Relaxed surfaces of TiHf3O2N4 (Ibca)

Miller indices refer to the conventional cell with roughly a = 9.9 Å, b = 9.9 Å, c = 9.9 Å. A slab's termination, or an adsorbate's site, needn't be the most stable one. Unless it was free, the lattice is the bulk crystal's, which may come from another functional.

A (111) slab (48 Hf, 64 N, 32 O and 16 Ti atoms), relaxed in r2SCAN:
160
Lattice="13.9771 0 0 6.9497 12.1316 0 0 0 25.67" pbc="T T F"
O 8.666 11.229 7.489
N 13.993 1.877 7.573
N 19.398 11.265 7.587
N 3.573 1.898 7.771
N 10.681 2.196 7.789
O 6.77 8.163 7.828
N 6.832 2.026 7.952
N 5.307 5.286 7.99
O 8.827 4.865 8.082
N 12.002 4.948 8.07
O 17.885 8 8.145
N 12.248 11.516 8.125
Ti 14.012 0.082 8.207
Hf 5.095 3.194 8.338
Hf 8.779 2.714 8.377
Hf 7.223 6.209 8.398
Hf 8.445 9.366 8.439
Hf 10.888 0.234 8.478
Hf 1.76 2.612 8.452
Hf 12.426 2.982 8.544
Hf 10.281 12.097 8.544
Ti 6.893 0.229 8.659
Ti 10.487 5.949 8.712
Ti 3.713 6.149 8.723
Hf 19.284 9.484 8.69
O 12.153 7.485 8.83
Hf 13.674 5.985 8.859
N 15.614 6.801 8.88
Hf 16.092 8.909 8.921
Hf 12.308 9.564 8.894
N 9.037 7.362 9.035
N 14.385 10.025 8.977
N 8.884 0.732 9.218
O 3.151 4.139 9.233
O 14.373 4.01 9.369
N 10.211 9.98 9.421
N 17.453 10.458 9.435
N 1.652 0.954 9.548
O 12.4 0.921 9.603
N 7.1 10.279 9.558
N 5.534 3.174 10.39
O 8.667 3.279 10.363
N 6.951 5.971 10.387
N 10.63 5.795 10.581
N 3.831 6.334 10.603
O 6.661 0.142 10.651
O 3.943 0.013 10.824
N 12.202 3.424 10.802
N 13.696 6.146 10.857
O 15.932 8.826 10.95
N 19.051 8.904 10.9
N 12.382 9.43 10.93
Hf 8.776 6.79 11.109
Hf 8.604 1.165 11.235
Hf 3.777 4.206 11.208
Hf 15.72 6.684 11.161
Hf 14.325 10.297 11.174
Ti 13.958 3.958 11.336
Hf 12.026 7.336 11.271
Ti 10.456 10.264 11.283
Ti 7.004 4.006 11.438
Ti 17.661 10.156 11.353
Hf 2.047 0.919 11.551
Hf 12.282 1.431 11.633
Hf 10.307 3.92 11.63
Hf 5.553 7.019 11.619
Hf 6.801 10.014 11.598
Hf 5.271 1.418 11.685
O 19.175 11.416 11.823
N 14.317 2.127 11.878
N 8.675 10.977 11.889
N 15.885 4.819 12.013
O 10.152 8.172 12.004
N 15.923 11.405 11.978
N 10.305 1.881 12.147
N 3.461 2.379 12.183
O 7.427 8.057 12.17
N 7.119 2.345 12.415
N 8.63 5.058 12.405
O 5.439 4.927 12.47
O 15.643 7.313 13.2
N 12.452 7.183 13.265
N 13.963 9.895 13.255
O 13.655 4.183 13.5
N 17.622 9.862 13.487
N 10.777 10.359 13.523
N 5.159 0.836 13.692
O 10.931 4.069 13.666
N 5.198 7.422 13.657
O 1.907 0.825 13.847
N 12.407 1.264 13.781
N 6.765 10.113 13.792
Hf 10.775 8.321 14.04
Hf 8.8 10.81 14.036
Hf 15.812 10.823 13.985
Hf 14.281 2.226 14.072
Hf 15.529 5.222 14.051
Hf 19.036 11.322 14.119
Ti 14.078 8.234 14.232
Ti 3.421 2.085 14.317
Ti 7.124 8.283 14.334
Ti 10.626 1.977 14.387
Hf 9.056 4.905 14.399
Hf 12.478 11.076 14.435
Hf 6.758 1.944 14.496
Hf 5.362 5.557 14.509
Hf 17.306 8.034 14.462
Hf 12.306 5.451 14.561
N 8.7 2.81 14.74
O 5.151 3.415 14.72
O 10.189 0.096 14.846
N 2.031 3.337 14.77
N 7.386 6.095 14.813
N 8.88 8.816 14.868
O 14.421 12.098 15.019
N 17.251 5.907 15.067
N 10.452 6.445 15.088
N 14.131 6.27 15.283
O 12.415 8.962 15.307
N 15.548 9.066 15.28
N 13.982 1.962 16.112
O 8.682 11.32 16.067
N 19.43 11.286 16.122
N 3.629 1.783 16.235
N 10.872 2.26 16.249
O 6.71 8.23 16.301
O 17.931 8.102 16.437
N 12.198 11.508 16.452
N 12.045 4.879 16.635
N 6.697 2.216 16.693
Hf 4.99 3.332 16.749
Hf 8.774 2.677 16.776
O 8.929 4.755 16.84
N 5.468 5.44 16.79
Hf 7.408 6.256 16.81
Ti 17.369 6.091 16.947
Hf 1.798 2.757 16.98
Ti 10.596 6.291 16.958
Ti 14.189 12.012 17.011
Hf 10.801 0.143 17.126
Hf 8.656 9.259 17.126
Hf 12.637 2.874 17.231
Hf 19.322 9.629 17.218
Hf 10.194 12.007 17.192
Hf 13.859 6.032 17.272
Hf 15.987 9.046 17.331
Hf 12.303 9.527 17.292
Ti 0.121 0.027 17.463
N 8.834 0.725 17.545
O 3.197 4.24 17.525
N 9.08 7.293 17.6
O 12.255 7.376 17.587
N 15.775 6.954 17.68
N 14.251 10.215 17.718
O 14.312 4.077 17.842
N 10.401 10.045 17.881
N 17.509 10.342 17.899
N 1.684 0.976 18.083
N 7.09 10.363 18.097
O 12.416 1.011 18.181

A (110) slab (24 Hf, 32 N, 16 O and 8 Ti atoms), relaxed in r2SCAN with the first 33 atoms held:
80
Lattice="8.5688 0 0 -2.8307 8.0877 0 0 0 27.839" pbc="T T F"
Hf 3.976 2.702 11.221
Hf -1.724 6.746 11.221
N 1.842 2.857 11.309
O 6.044 3.26 11.331
Hf 6.903 1.182 11.447
N -0.471 5.011 11.413
O -0.684 8.034 12.585
N 1.887 6.143 12.688
Hf 4.042 6.252 12.723
N -0.512 2.279 12.885
Ti 4.221 0.045 12.968
Ti 7.09 4.089 12.968
N 6.123 5.899 13.05
Hf 1.57 1.926 13.213
N 3.724 2.035 13.248
O 6.296 0.144 13.351
N 6.082 3.167 14.523
Hf -1.291 6.996 14.488
O -0.433 4.917 14.605
N 3.77 5.321 14.626
Hf 7.335 1.431 14.715
Hf 1.635 5.475 14.715
O 1.792 3.339 14.825
N 0.784 7.439 14.804
N 0.818 0.822 14.907
Hf 4.037 3.215 14.942
O 6.463 0.025 16.079
Hf 6.876 4.241 16.217
N 6.267 6.311 16.182
N 3.383 1.763 16.38
Ti 1.355 2.078 16.462
N -0.673 2.393 16.545
Ti 4.224 6.122 16.462
N 0.921 1.381 7.638
Hf 4.562 3.031 7.628
N 0.333 6.941 7.579
O 5.293 0.968 7.666
N 3.713 4.912 7.733
Hf 7.411 1.449 7.907
N 6.495 3.343 7.874
Hf 1.696 5.428 7.9
O 4.789 7.479 7.984
Hf -1.576 7.388 8.059
O 0.796 4.055 9.031
Hf 4.112 0.179 9.115
N 3.479 2.302 9.177
Ti 4.366 6.145 9.2
N 6.308 5.809 9.346
Ti 1.431 2.082 9.36
N 2.268 6.387 9.528
Hf -1.279 3.976 9.732
O 1.974 0.11 9.785
N -0.628 1.894 9.783
Hf 1.61 4.941 11.044
N 4.836 7.376 11.041
N 4.816 0.71 11.085
O 3.801 4.805 11.208
Hf 1.613 8.008 16.642
N 2.242 5.933 16.769
O 4.861 4.113 16.883
Hf 7.263 1.053 18.036
N 1.75 3.257 17.969
O 0.896 0.77 18.087
N -0.684 4.88 18.06
Hf 3.823 2.786 18.221
Hf -1.762 6.732 18.245
N 5.177 1.126 18.325
N 4.673 7.01 18.284
O 0.4 7.297 18.291
Hf 1.495 5.338 18.688
O 3.529 4.557 19.262
Ti 4.186 0.214 19.637
Hf 1.147 2.274 19.621
N 7.552 2.27 19.644
Ti -1.096 4.206 19.764
N 3.057 1.685 20.013
Hf 4.262 6.141 20.023
N 6.338 5.748 20.114
N 2.295 6.78 20.225
O 0.703 4.214 20.314
